Relaxed structures from a DFT study of Y in place of Hf at the 180° domain wall on (100) in polar orthorhombic (Pca21) HfO2

They can include metastable forms and reference structures, such as a clean host or a free molecule. Learned potentials proposed many of the starting structures, and made any amorphous part.

The defect with the wall at one place (Hf63O128Y, charge -1), relaxed in r2SCAN+rVV10:
192
Lattice="5.0433 5.0175 0 -5.0433 5.0175 0 0.0001 -0.3324 41.897" pbc="T T T"
O -1.275 3.881 0.118
O 3.768 3.881 0.118
O -3.837 6.073 0.497
O 1.206 6.073 0.497
Hf -0.196 2.419 1.141
Hf -0.196 7.437 1.141
Hf -2.68 4.741 1.474
Hf 2.363 4.741 1.474
O -1.022 5.835 2.093
O 4.022 5.835 2.093
O 1.08 3.394 2.497
O 1.08 8.411 2.497
O -1.444 3.414 2.724
O -1.444 8.432 2.724
O -3.466 5.779 3.196
O 1.577 5.779 3.196
Hf -0.202 4.789 3.761
Hf 4.842 4.789 3.761
Hf 2.33 2.425 4.094
Hf 2.33 7.442 4.094
O -0.908 1.451 4.646
O -0.908 6.468 4.646
O 1.073 3.809 5.128
O 1.073 8.826 5.128
O -1.453 3.814 5.323
O 3.59 3.814 5.323
O -3.422 6.476 5.836
O 1.621 6.476 5.836
Hf -0.195 2.461 6.381
Hf -0.194 7.478 6.381
Hf -2.711 4.79 6.715
Hf 2.332 4.789 6.715
O -0.891 5.778 7.231
O 4.152 5.778 7.231
O 1.072 3.431 7.756
O 1.072 8.449 7.756
O -1.449 3.431 7.931
O -1.449 8.449 7.931
O -3.406 5.788 8.456
O 1.638 5.788 8.455
Hf -0.195 4.809 8.996
Hf 4.849 4.809 8.995
Hf 2.329 2.471 9.334
Hf 2.329 7.489 9.334
O -0.881 1.499 9.836
O -0.881 6.517 9.836
O 1.072 3.853 10.372
O 1.072 8.87 10.371
O -1.453 3.85 10.539
O 3.591 3.849 10.54
O -3.407 6.52 11.069
O 1.636 6.519 11.069
Hf -0.192 2.494 11.613
Hf -0.192 7.511 11.613
Hf -2.712 4.824 11.951
Hf 2.331 4.823 11.951
O -0.883 0.789 12.443
O -0.884 5.808 12.445
O 1.07 3.459 12.987
O 1.07 8.477 12.983
O -1.45 3.465 13.151
O -1.449 8.483 13.155
O -3.405 5.819 13.676
O 1.638 5.818 13.676
Hf -0.194 4.839 14.229
Hf 4.849 4.84 14.23
Hf 2.328 2.503 14.57
Hf 2.328 7.519 14.566
O -0.884 1.53 15.057
O -0.885 6.544 15.061
O -3.97 3.883 15.586
O 1.073 3.887 15.598
O -1.45 3.881 15.764
O 3.592 3.877 15.775
O 1.623 1.529 16.281
O 1.625 6.54 16.279
Hf -0.193 2.528 16.848
Hf -0.187 7.545 16.85
Hf -2.714 4.86 17.181
Hf 2.328 4.857 17.192
O -0.904 0.836 17.678
O -0.907 5.862 17.697
O 1.07 3.49 18.213
O 1.079 8.514 18.179
O -1.449 3.496 18.38
O 3.606 3.507 18.411
O -3.428 5.871 18.875
O 1.591 5.873 18.872
Hf -0.205 4.876 19.472
Hf 4.863 4.879 19.465
Hf 2.32 2.538 19.822
Hf 2.33 7.529 19.8
O -0.987 1.462 20.353
O -0.994 6.494 20.414
O -3.984 3.864 20.761
O 1.105 3.976 20.814
O -1.385 3.828 20.966
O 3.607 3.895 21.064
O 1.45 1.574 21.403
O 1.5 6.529 21.477
Hf -0.146 2.586 22.086
Hf -0.134 7.63 22.118
Y -2.656 4.934 22.396
Hf 2.344 4.92 22.414
O -1.326 1.291 23.061
O -1.186 6.344 23.217
O 1.262 3.466 23.424
O 1.206 8.423 23.535
O -1.197 3.69 23.724
O 3.771 3.809 23.695
O 1.385 5.875 24.098
O -3.777 5.996 24.127
Hf -2.328 2.283 24.712
Hf -2.331 7.318 24.703
Hf 0.135 4.623 25.026
Hf 0.169 9.627 25.037
O -1.524 5.703 25.704
O 3.564 5.723 25.704
O 1.434 3.29 26.079
O 1.453 8.288 26.112
O -1.078 3.294 26.33
O -1.081 8.299 26.311
O -4.103 5.646 26.821
O 0.936 5.666 26.793
Hf -2.323 4.666 27.334
Hf 2.714 4.672 27.312
Hf 0.184 2.3 27.651
Hf 0.19 7.328 27.662
O -1.611 6.343 28.258
O 3.42 6.343 28.254
O -3.602 3.685 28.74
O 1.442 3.683 28.717
O -1.076 3.693 28.927
O -1.078 8.719 28.917
O 0.891 1.344 29.449
O 0.895 6.356 29.444
Hf -2.335 2.336 29.947
Hf -2.336 7.356 29.941
Hf -4.859 4.666 30.278
Hf 0.183 4.665 30.276
O -1.633 5.665 30.843
O 3.411 5.663 30.844
O 1.443 3.317 31.353
O 1.443 8.332 31.359
O -1.081 3.309 31.536
O -1.081 8.325 31.532
O 0.879 0.648 32.064
O 0.879 5.666 32.063
Hf -2.336 4.692 32.56
Hf 2.707 4.691 32.56
Hf 0.187 2.351 32.898
Hf 0.188 7.369 32.898
O -1.641 1.371 33.452
O -1.641 6.389 33.452
O -3.602 3.728 33.97
O 1.441 3.727 33.968
O -1.079 3.731 34.148
O 3.964 3.731 34.147
O 0.886 1.382 34.672
O 0.887 6.399 34.671
Hf -2.339 2.371 35.18
Hf -2.339 7.388 35.18
Hf -4.855 4.7 35.513
Hf 0.188 4.7 35.513
O -1.625 5.705 36.07
O 3.418 5.705 36.07
O -3.596 3.349 36.579
O 1.448 3.349 36.579
O -1.079 3.352 36.776
O -1.079 8.37 36.776
O 0.902 0.692 37.258
O 0.902 5.71 37.258
Hf -2.336 4.737 37.802
Hf 2.707 4.737 37.801
Hf 0.196 2.373 38.134
Hf 0.196 7.39 38.134
O -1.581 1.381 38.711
O -1.581 6.398 38.711
O -3.604 3.746 39.178
O 1.439 3.746 39.178
O -1.086 3.768 39.406
O 3.957 3.768 39.406
O 1.015 1.327 39.813
O 1.015 6.345 39.813
Hf -2.368 2.419 40.421
Hf 2.675 2.419 40.421
Hf -4.852 4.741 40.754
Hf 0.191 4.741 40.754
O -1.212 1.087 41.409
O -1.212 6.104 41.409
O 1.269 3.28 41.784
O 1.269 8.298 41.784

The defect with the wall at one place (Hf63O128Y, charge -1), relaxed in r2SCAN+rVV10:
192
Lattice="5.0433 5.0175 0 -5.0433 5.0175 0 0.0001 -0.3324 41.897" pbc="T T T"
O -1.275 3.877 0.117
O 3.769 3.877 0.117
O -3.836 6.062 0.508
O 1.207 6.062 0.508
Hf -0.214 2.391 1.139
Hf -0.214 7.408 1.139
Hf -2.693 4.704 1.479
Hf 2.35 4.704 1.479
O -1.026 5.792 2.092
O 4.017 5.792 2.092
O 1.073 3.336 2.499
O 1.073 8.354 2.499
O -1.458 3.362 2.72
O -1.458 8.38 2.72
O -3.477 5.712 3.203
O 1.566 5.712 3.203
Hf -0.208 4.716 3.761
Hf -0.208 9.733 3.761
Hf 2.324 2.354 4.094
Hf 2.324 7.372 4.094
O -0.92 1.369 4.646
O -0.92 6.387 4.646
O 1.06 3.719 5.13
O 1.06 8.737 5.13
O -1.46 3.724 5.322
O 3.583 3.724 5.322
O -3.426 6.38 5.836
O 1.617 6.38 5.836
Hf -0.206 2.351 6.382
Hf -0.206 7.368 6.381
Hf -2.723 4.685 6.714
Hf 2.32 4.685 6.714
O -0.895 5.66 7.231
O 4.148 5.66 7.231
O 1.066 3.307 7.756
O 1.066 8.324 7.755
O -1.461 3.306 7.928
O -1.461 8.324 7.928
O -3.418 5.655 8.456
O 1.625 5.655 8.456
Hf -0.201 4.663 8.995
Hf -0.201 9.681 8.995
Hf 2.322 2.332 9.334
Hf 2.323 7.349 9.334
O -0.892 1.349 9.833
O -0.892 6.366 9.833
O 1.061 3.693 10.373
O 1.061 8.711 10.372
O -1.458 3.691 10.537
O 3.585 3.69 10.538
O -3.41 6.354 11.068
O 1.634 6.353 11.067
Hf -0.204 2.313 11.611
Hf -0.203 7.33 11.611
Hf -2.723 4.649 11.95
Hf 2.32 4.648 11.95
O -0.886 5.618 12.442
O 4.157 5.618 12.441
O 1.064 3.264 12.985
O 1.064 8.282 12.981
O -1.462 3.269 13.146
O -1.462 8.287 13.148
O -3.414 5.616 13.679
O 1.628 5.615 13.678
Hf -0.2 4.622 14.228
Hf -0.2 9.64 14.227
Hf 2.323 2.294 14.568
Hf 2.323 7.31 14.565
O -0.889 1.312 15.049
O -0.891 6.327 15.052
O 1.062 3.658 15.6
O 1.062 8.673 15.588
O 3.585 3.65 15.765
O -1.457 3.653 15.758
O -3.412 6.314 16.287
O 1.633 6.308 16.283
Hf -0.203 2.274 16.841
Hf -0.199 7.291 16.843
Hf -2.721 4.616 17.182
Hf 2.321 4.612 17.19
O -0.89 5.589 17.677
O 4.152 5.583 17.664
O 1.066 3.219 18.214
O 1.076 8.244 18.18
O -1.458 3.224 18.361
O -1.451 8.249 18.385
O -3.413 5.576 18.907
O 1.61 5.584 18.897
Hf -0.209 4.573 19.465
Hf -0.187 9.585 19.458
Hf 2.315 2.271 19.816
Hf 2.341 7.257 19.791
O -0.921 1.203 20.306
O -0.941 6.232 20.352
O 1.085 3.691 20.825
O 1.036 8.568 20.773
O -1.396 3.532 20.957
O 3.592 3.591 21.032
O 1.651 6.292 21.542
O -3.488 6.366 21.474
Hf -0.188 2.216 22.08
Hf -0.168 7.255 22.091
Y -2.692 4.599 22.403
Hf 2.327 4.588 22.417
O 4.131 5.544 22.959
O -0.786 5.607 23.038
O 1.08 3.229 23.438
O 1.039 8.143 23.555
O -1.387 3.145 23.736
O -1.467 8.208 23.678
O 1.618 5.575 24.15
O -3.621 5.695 24.163
Hf -0.119 4.544 24.702
Hf -0.16 9.544 24.701
Hf 2.326 2.217 25.038
Hf 2.347 7.244 25.046
O -1.32 5.855 25.702
O 3.767 5.871 25.747
O -3.78 3.698 26.11
O 1.259 3.673 26.092
O -1.238 3.405 26.333
O -1.238 8.41 26.32
O 1.315 6.234 26.705
O 1.354 1.241 26.753
Hf -2.313 4.872 27.325
Hf 2.724 4.868 27.313
Hf 0.152 2.544 27.657
Hf 0.169 7.577 27.661
O -1.501 1.443 28.317
O -1.47 6.459 28.318
O -3.593 3.894 28.717
O 1.446 3.889 28.703
O -1.074 3.868 28.941
O 3.97 3.876 28.93
O 0.943 1.51 29.427
O 0.953 6.527 29.417
Hf -2.317 2.491 29.948
Hf 2.724 2.492 29.937
Hf -4.848 4.857 30.278
Hf 0.195 4.86 30.272
O -1.61 5.837 30.869
O 3.438 5.836 30.872
O -3.593 3.474 31.343
O 1.45 3.477 31.336
O -1.068 3.467 31.54
O -1.069 8.48 31.535
O 0.904 0.801 32.059
O 0.903 5.82 32.054
Hf -2.328 4.822 32.565
Hf 2.715 4.82 32.563
Hf 0.191 2.49 32.895
Hf 0.192 7.508 32.896
O -1.621 1.49 33.459
O -1.62 6.508 33.459
O -3.593 3.841 33.967
O 1.45 3.841 33.965
O -1.076 3.845 34.153
O 3.967 3.846 34.151
O 0.894 1.488 34.669
O 0.894 6.505 34.668
Hf -2.329 2.465 35.183
Hf 2.715 2.465 35.183
Hf -4.845 4.802 35.513
Hf 0.198 4.802 35.513
O -1.621 5.793 36.074
O 3.422 5.793 36.074
O -3.592 3.431 36.578
O 1.451 3.431 36.578
O -1.069 3.432 36.776
O -1.069 8.45 36.775
O 0.914 0.766 37.258
O 0.914 5.784 37.258
Hf -2.332 4.798 37.803
Hf 2.711 4.798 37.802
Hf 0.199 2.436 38.134
Hf 0.199 7.454 38.134
O -1.573 1.438 38.705
O -1.573 6.455 38.705
O -3.594 3.787 39.182
O 1.45 3.787 39.182
O -1.082 3.816 39.406
O 3.961 3.816 39.406
O 1.018 1.36 39.814
O 1.018 6.377 39.813
Hf -2.358 2.446 40.418
Hf 2.685 2.446 40.418
Hf -4.838 4.76 40.757
Hf 0.205 4.76 40.757
O -1.217 1.089 41.398
O -1.217 6.106 41.398
O 1.265 3.275 41.787
O 1.265 8.292 41.787

The defect with the wall at one place (Hf63O128Y, charge -1), relaxed in r2SCAN+rVV10:
192
Lattice="5.0433 5.0175 0 -5.0433 5.0175 0 0.0001 -0.3324 41.897" pbc="T T T"
O -1.282 3.883 0.119
O 3.761 3.883 0.119
O -3.843 6.077 0.495
O 1.2 6.077 0.495
Hf -0.201 2.424 1.142
Hf -0.201 7.441 1.142
Hf -2.684 4.747 1.473
Hf 2.359 4.747 1.473
O -1.027 5.84 2.093
O 4.017 5.841 2.093
O 1.076 3.401 2.496
O 1.076 8.419 2.496
O -1.448 3.421 2.724
O -1.448 8.439 2.724
O -3.471 5.788 3.194
O 1.572 5.788 3.194
Hf -0.206 4.797 3.76
Hf 4.837 4.797 3.76
Hf 2.326 2.433 4.093
Hf 2.326 7.451 4.092
O -0.911 1.46 4.645
O -0.911 6.478 4.645
O 1.07 3.818 5.127
O 1.07 8.836 5.127
O -1.457 3.824 5.321
O 3.587 3.824 5.321
O -3.426 6.486 5.835
O 1.617 6.486 5.835
Hf -0.198 2.472 6.38
Hf -0.197 7.49 6.38
Hf -2.714 4.801 6.713
Hf 2.33 4.801 6.713
O -0.893 5.79 7.229
O 4.15 5.79 7.229
O 1.069 3.444 7.755
O 1.069 8.461 7.755
O -1.451 3.443 7.928
O -1.451 8.461 7.929
O -3.407 5.801 8.454
O 1.636 5.801 8.454
Hf -0.197 4.824 8.994
Hf 4.846 4.824 8.994
Hf 2.327 2.485 9.333
Hf 2.327 7.503 9.332
O -0.881 1.516 9.833
O -0.881 6.533 9.833
O 1.071 3.869 10.371
O 1.071 8.886 10.37
O -1.455 3.866 10.535
O 3.588 3.866 10.536
O -3.407 6.537 11.069
O 1.636 6.537 11.068
Hf -0.194 2.511 11.61
Hf -0.193 7.529 11.61
Hf -2.713 4.84 11.949
Hf 2.33 4.84 11.95
O -0.882 0.804 12.438
O -0.881 5.822 12.44
O 1.069 3.476 12.987
O 1.069 8.495 12.982
O -1.451 3.481 13.145
O 3.592 3.481 13.148
O -3.4 5.836 13.678
O 1.643 5.835 13.677
Hf -0.195 4.858 14.226
Hf 4.848 4.859 14.225
Hf 2.328 2.523 14.567
Hf 2.329 7.54 14.564
O -0.875 1.556 15.049
O -0.877 6.571 15.051
O -3.971 3.906 15.586
O 1.072 3.909 15.599
O -1.453 3.905 15.753
O 3.589 3.902 15.761
O 1.637 1.557 16.291
O 1.639 6.568 16.286
Hf -0.193 2.55 16.841
Hf -0.188 7.568 16.841
Hf -2.709 4.883 17.182
Hf 2.332 4.878 17.188
O -0.882 0.842 17.657
O -0.881 5.867 17.67
O 1.071 3.507 18.22
O 1.081 8.532 18.182
O -1.447 3.51 18.355
O 3.603 3.519 18.381
O -3.39 5.87 18.913
O 1.633 5.877 18.899
Hf -0.204 4.891 19.46
Hf 4.86 4.881 19.453
Hf -2.692 2.543 19.79
Hf 2.324 2.578 19.818
O -0.888 1.537 20.295
O -0.917 6.566 20.339
O -3.996 3.876 20.767
O 1.093 4.028 20.834
O -1.394 3.868 20.936
O 3.598 3.931 21.019
O 1.579 1.707 21.5
O 1.685 6.638 21.564
Hf -0.177 2.591 22.074
Hf -0.152 7.618 22.09
Y -2.682 4.936 22.389
Hf 2.345 4.92 22.418
O -0.856 0.88 22.936
O -0.733 5.939 22.994
O 1.085 3.579 23.46
O 1.042 8.502 23.557
O -1.386 3.529 23.721
O 3.59 3.561 23.662
O 1.72 5.886 24.204
O -3.478 5.975 24.225
Hf 4.86 4.947 24.7
Hf -0.149 4.955 24.701
Hf -2.704 2.603 25.041
Hf 2.329 2.594 25.039
O -0.936 6.609 25.634
O -0.929 1.577 25.659
O -3.956 3.985 26.119
O 1.09 3.959 26.097
O -1.429 3.985 26.333
O 3.611 3.983 26.326
O 1.507 6.569 26.741
O 1.539 1.573 26.775
Hf -0.15 2.628 27.324
Hf -0.154 7.653 27.322
Hf -2.706 4.96 27.657
Hf 2.337 4.963 27.652
O -1.304 1.306 28.351
O -1.29 6.32 28.357
O 1.251 3.513 28.709
O 1.251 8.521 28.712
O -1.249 3.771 28.943
O 3.794 3.776 28.937
O -3.723 5.961 29.331
O 1.324 5.961 29.327
Hf -2.333 2.314 29.942
Hf -2.333 7.333 29.938
Hf -4.895 4.636 30.271
Hf 0.147 4.641 30.268
O -1.502 5.743 30.932
O 3.545 5.742 30.932
O 1.431 3.297 31.316
O 1.431 8.313 31.32
O -1.089 8.332 31.549
O -1.089 3.317 31.552
O -4.105 5.679 32.025
O 0.939 5.681 32.022
Hf -2.333 4.694 32.561
Hf 2.709 4.693 32.559
Hf 0.179 2.324 32.889
Hf 0.179 7.342 32.89
O -1.618 1.344 33.485
O -1.617 6.361 33.486
O -3.611 3.707 33.947
O 1.432 3.707 33.945
O -1.087 3.716 34.156
O 3.956 3.716 34.155
O 0.898 1.359 34.657
O 0.898 6.376 34.657
Hf -2.345 2.364 35.184
Hf -2.345 7.381 35.184
Hf -4.865 4.693 35.509
Hf 0.178 4.693 35.509
O -1.621 5.705 36.081
O 3.422 5.705 36.081
O -3.608 3.348 36.571
O 1.436 3.348 36.571
O -1.09 3.348 36.781
O -1.09 8.365 36.781
O 0.9 0.693 37.253
O 0.9 5.711 37.253
Hf -2.344 4.735 37.803
Hf 2.699 4.735 37.803
Hf 0.187 2.367 38.133
Hf 0.187 7.385 38.133
O -1.586 1.375 38.716
O -1.586 6.393 38.716
O -3.615 3.741 39.175
O 1.428 3.741 39.175
O -1.096 3.765 39.408
O 3.947 3.765 39.408
O 1.009 1.323 39.811
O 1.009 6.341 39.81
Hf -2.377 2.417 40.423
Hf 2.667 2.417 40.423
Hf -4.862 4.741 40.752
Hf 0.181 4.741 40.752
O -1.219 1.089 41.411
O -1.219 6.106 41.411
O 1.262 3.283 41.783
O 1.262 8.301 41.783
